Relaxed crystal structures

Ca2CrH6 (Fm-3m), relaxed in r2SCAN:
{"group": "Fm-3m", "cell": {"a": 7.189}, "sites": [["Ca", "8c", 0.25, 0.25, 0.25], ["Cr", "4a", 0, 0, 0], ["H", "24e", 0.2383, 0, 0]]}

LiBH4 (P42/m), relaxed in r2SCAN:
{"group": "P4_2/m", "cell": {"a": 6.953, "c": 4.26}, "sites": [["Li", "4j", 0.3385, 0.1925, 0], ["B", "4j", 0.2993, 0.8161, 0], ["H", "4j", 0.1845, 0.6845, 0], ["H", "4j", 0.2053, 0.9628, 0], ["H", "8k", 0.4002, 0.8054, 0.2338]]}

LiBH4 (P-421m), relaxed in r2SCAN:
{"group": "P-42_1m", "cell": {"a": 7.072, "c": 4.149}, "sites": [["Li", "4e", 0.1851, 0.6851, 0.2335], ["B", "4e", 0.3128, 0.8128, 0.7483], ["H", "4e", 0.1929, 0.6929, 0.6989], ["H", "4e", 0.3755, 0.8755, 0.4986], ["H", "8f", 0.0645, 0.2374, 0.0902]]}

LiB2H7 (P4122), relaxed in r2SCAN:
{"group": "P4_122", "cell": {"a": 4.208, "c": 20.032}, "sites": [["Li", "4c", 0.4335, 0.4335, 0.375], ["B", "8d", 0.9538, 0.4905, 0.0531], ["H", "4a", 0, 0.6657, 0], ["H", "8d", 0.9971, 0.718, 0.0892], ["H", "8d", 0.1403, 0.2796, 0.0618], ["H", "8d", 0.6835, 0.3969, 0.0537]]}

BeH(BH4) (I-4), relaxed in r2SCAN:
{"group": "I-4", "cell": {"a": 9.03, "c": 6.62}, "sites": [["Be", "8g", 0.1585, 0.1521, 0.0121], ["B", "8g", 0.2642, 0.218, 0.2692], ["H", "8g", 0.1779, 0.9957, 0.0265], ["H", "8g", 0.3377, 0.1864, 0.1222], ["H", "8g", 0.1306, 0.1994, 0.2472], ["H", "8g", 0.3036, 0.1433, 0.4097], ["H", "8g", 0.2753, 0.353, 0.2902]]}

LiBe4H4(BH4)5 (I-4), relaxed in r2SCAN:
{"group": "I-4", "cell": {"a": 11.419, "c": 5.214}, "sites": [["Li", "2c", 0, 0.5, 0.25], ["Be", "8g", 0.154, 0.01, 0.0502], ["B", "2b", 0, 0, 0.5], ["B", "8g", 0.3198, 0.0171, 0.0018], ["H", "8g", 0.1038, 0.1099, 0.9407], ["H", "8g", 0.0792, 0.0423, 0.3697], ["H", "8g", 0.3663, 0.1081, 0.948], ["H", "8g", 0.3824, 0.9335, 0.0307], ["H", "8g", 0.2654, 0.0319, 0.2084], ["H", "8g", 0.2477, -0.0066, 0.8315]]}

LiBe4H4(BH4)5 (P-4), relaxed in r2SCAN:
{"group": "P-4", "cell": {"a": 11.298, "c": 5.777}, "sites": [["Li", "1a", 0, 0, 0], ["Li", "1d", 0.5, 0.5, 0.5], ["Be", "4h", 0.6536, -0.0099, 0.2692], ["Be", "4h", 0.5022, 0.8488, 0.272], ["B", "2g", 0, 0.5, 0.0893], ["B", "4h", 0.8218, -0.017, 0.2377], ["B", "4h", 0.5058, 0.6795, 0.2727], ["H", "4h", 0.6145, 0.1078, 0.2889], ["H", "4h", 0.5946, 0.9029, 0.403], ["H", "4h", 0.5597, 0.932, 1.0372], ["H", "4h", 0.5686, 0.06, 0.8036], ["H", "4h", 0.8697, 0.0746, 0.1866], ["H", "4h", 0.8825, 0.8963, 0.2524], ["H", "4h", 0.7703, -0.0014, 0.4243], ["H", "4h", 0.7462, 0.9625, 0.0842], ["H", "4h", 0.5966, 0.6268, 0.3075], ["H", "4h", 0.4193, 0.6209, 0.2345], ["H", "4h", 0.5228, 0.7448, 0.1016], ["H", "4h", 0.4856, 0.7423, 0.4444]]}

LiBe2H3(BH4)2 (I-4), relaxed in r2SCAN:
{"group": "I-4", "cell": {"a": 6.505, "c": 13.528}, "sites": [["Li", "2c", 0, 0.5, 0.25], ["Li", "2d", 0, 0.5, 0.75], ["Be", "8g", 0.138, 0.1295, 0.0576], ["B", "8g", 0.3249, 0.2854, 0.1521], ["H", "4e", 0, 0, 0.1123], ["H", "8g", 0.2674, -0.0023, -0.0013], ["H", "8g", 0.27, 0.4281, 0.2035], ["H", "8g", 0.506, 0.2498, 0.1617], ["H", "8g", 0.2999, 0.3314, 0.0651], ["H", "8g", 0.2247, 0.1328, 0.1746]]}

LiBH4 (P42/n), relaxed in r2SCAN:
{"group": "P4_2/n", "origin": 2, "cell": {"a": 9.874, "c": 4.162}, "sites": [["Li", "8g", 0.9889, 0.1791, -0.0431], ["B", "8g", 0.1885, -0.0052, 1.0056], ["H", "8g", 0.1919, 0.8879, 0.8567], ["H", "8g", 0.1551, 0.0849, 0.8218], ["H", "8g", 0.1117, -0.0135, 0.2325], ["H", "8g", 0.3029, 0.0207, 0.0923]]}

LiBe4H5(BH4)4 (P-4), relaxed in r2SCAN:
{"group": "P-4", "cell": {"a": 10.388, "c": 5.936}, "sites": [["Li", "1a", 0, 0, 0], ["Li", "1d", 0.5, 0.5, 0.5], ["Be", "4h", 0.651, 0.9737, 0.4107], ["Be", "4h", 0.4743, 0.8543, 0.4169], ["B", "4h", 0.8122, 0.9641, 0.2532], ["B", "4h", 0.4387, 0.6894, 0.2789], ["H", "2g", 0, 0.5, 0.7105], ["H", "4h", 0.6318, 0.0896, 0.5357], ["H", "4h", 0.5986, 0.8628, 0.5195], ["H", "4h", 0.8659, 0.0653, 0.2225], ["H", "4h", 0.8614, 0.8689, 0.1776], ["H", "4h", 0.7996, -0.0505, 0.4591], ["H", "4h", 0.7027, 0.9728, 0.166], ["H", "4h", 0.5268, 0.6176, 0.2374], ["H", "4h", 0.3339, 0.656, 0.2202], ["H", "4h", 0.4656, 0.7928, 0.1819], ["H", "4h", 0.4362, 0.7105, 0.4852]]}

LiBe4H5(BH4)4 (I-4), relaxed in r2SCAN:
{"group": "I-4", "cell": {"a": 8.107, "c": 15.85}, "sites": [["Li", "2c", 0, 0.5, 0.25], ["Be", "8g", 0.1759, 0.0303, 0.9674], ["B", "8g", 0.2904, 0.0298, 0.8612], ["H", "2a", 0, 0, 0], ["H", "8g", 0.1381, 0.0122, 0.873], ["H", "8g", 0.3547, 0.0626, 0.9301], ["H", "8g", 0.202, 0.8625, 0.0045], ["H", "8g", 0.1464, -0.3077, 0.1848], ["H", "8g", 0.3429, 0.8987, 0.8377]]}

LiBe4H3(BH4)6 (P-4), relaxed in r2SCAN:
{"group": "P-4", "cell": {"a": 10.585, "c": 6.196}, "sites": [["Li", "1a", 0, 0, 0], ["Li", "1d", 0.5, 0.5, 0.5], ["Be", "4h", 0.6835, 0.9866, 0.4607], ["Be", "4h", 0.5129, 0.8517, 0.4537], ["B", "4h", 0.8197, 1.0021, 0.2563], ["B", "4h", 0.4786, 0.6965, 0.2866], ["B", "4h", 0.6384, 0.1226, 0.6722], ["H", "2g", 0, 0.5, 0.619], ["H", "4h", 0.6462, 0.8581, 0.4937], ["H", "4h", 0.8682, 0.1027, 0.2213], ["H", "4h", 0.86, 0.9116, 0.1615], ["H", "4h", 0.8304, 0.9789, 0.4523], ["H", "4h", 0.7053, 1.0105, 0.2112], ["H", "4h", 0.559, 0.6316, 0.2065], ["H", "4h", 0.3708, 0.666, 0.2567], ["H", "4h", 0.4929, 0.8062, 0.2157], ["H", "4h", 0.498, 0.6996, 0.4839], ["H", "4h", 0.5232, 0.1291, 0.6997], ["H", "4h", 0.6689, 0.1472, 0.4852], ["H", "4h", 0.6909, 0.1978, 0.7823], ["H", "4h", 0.6688, 0.0142, 0.7195]]}

LiBe4H3(BH4)6 (P42), relaxed in r2SCAN:
{"group": "P4_2", "cell": {"a": 8.109, "c": 12.505}, "sites": [["Li", "2c", 0, 0.5, 0.384], ["Be", "4d", 0.1915, 0.5997, 0.0043], ["Be", "4d", 0.1294, 0.3271, 1.0083], ["B", "4d", 0.3334, 0.6986, 0.8962], ["B", "4d", 0.2131, 0.1658, 0.907], ["B", "4d", 0.0611, 0.7515, 0.1042], ["H", "2c", 0, 0.5, 0.98], ["H", "4d", 0.2564, 0.4419, 0.0358], ["H", "4d", 0.3174, 0.842, 0.8727], ["H", "4d", 0.429, 0.6187, 0.8459], ["H", "4d", 0.3678, 0.6888, 0.9929], ["H", "4d", 0.193, 0.6379, 0.8826], ["H", "4d", 0.3444, 0.1818, 0.8627], ["H", "4d", 0.1285, 0.0527, 0.8813], ["H", "4d", 0.1378, 0.2964, 0.8857], ["H", "4d", 0.2374, 0.1613, 0.0052], ["H", "4d", 0.9256, 0.6953, 0.1303], ["H", "4d", 0.0654, 0.7893, 0.0093], ["H", "4d", 0.0902, 0.8733, 0.1534], ["H", "4d", 0.1622, 0.6437, 0.1266]]}

LiBe4H5(BH4)4 (P-4), relaxed in HSE06:
{"group": "P-4", "cell": {"a": 10.447, "c": 6.208}, "sites": [["Li", "1a", 0, 0, 0], ["Li", "1d", 0.5, 0.5, 0.5], ["Be", "4h", 0.65, 0.9763, 0.3944], ["Be", "4h", 0.4767, 0.855, 0.4057], ["B", "4h", 0.8105, 0.9687, 0.2444], ["B", "4h", 0.4423, 0.6885, 0.2865], ["H", "2g", 0, 0.5, 0.7225], ["H", "4h", 0.6296, 0.0896, 0.5178], ["H", "4h", 0.6009, 0.8654, 0.5009], ["H", "4h", 0.8645, 0.069, 0.2134], ["H", "4h", 0.8585, 0.8733, 0.172], ["H", "4h", 0.7984, 0.9548, 0.4419], ["H", "4h", 0.7014, 0.9779, 0.1613], ["H", "4h", 0.5301, 0.6166, 0.2501], ["H", "4h", 0.3378, 0.6533, 0.2345], ["H", "4h", 0.4679, 0.7892, 0.1858], ["H", "4h", 0.4411, 0.714, 0.4824]]}

LiBe4H5(BH4)4 (P4/nmm), relaxed in r2SCAN:
{"group": "P4/nmm", "origin": 2, "cell": {"a": 10.094, "c": 6.569}, "sites": [["Li", "2a", 0.75, 0.25, 0], ["Be", "8i", 0.25, 0.0953, 0.3956], ["B", "8i", 0.25, 0.5672, 0.2435], ["H", "2c", 0.25, 0.25, 0.2911], ["H", "8i", 0.25, 0.0476, 0.1723], ["H", "8i", 0.25, 0.5609, 0.4318], ["H", "8j", 0.1295, 0.1295, 0.4996], ["H", "16k", 0.1183, 0.648, 0.8093]]}

LiBe4H5(BH4)4 (I4), relaxed in r2SCAN:
{"group": "I4", "cell": {"a": 8.338, "c": 9.045}, "sites": [["Li", "2a", 0, 0, 0.3485], ["Be", "8c", 0.1574, 0.1034, -0.0123], ["B", "8c", 0.3313, 0.2083, 0.8866], ["H", "2a", 0, 0, 0.908], ["H", "8c", 0.0419, 0.1991, 0.0644], ["H", "8c", 0.2081, 0.1476, 0.8297], ["H", "8c", 0.3179, 0.199, 0.0233], ["H", "8c", 0.3229, 0.348, 0.8528], ["H", "8c", 0.4445, 0.133, 0.8465]]}
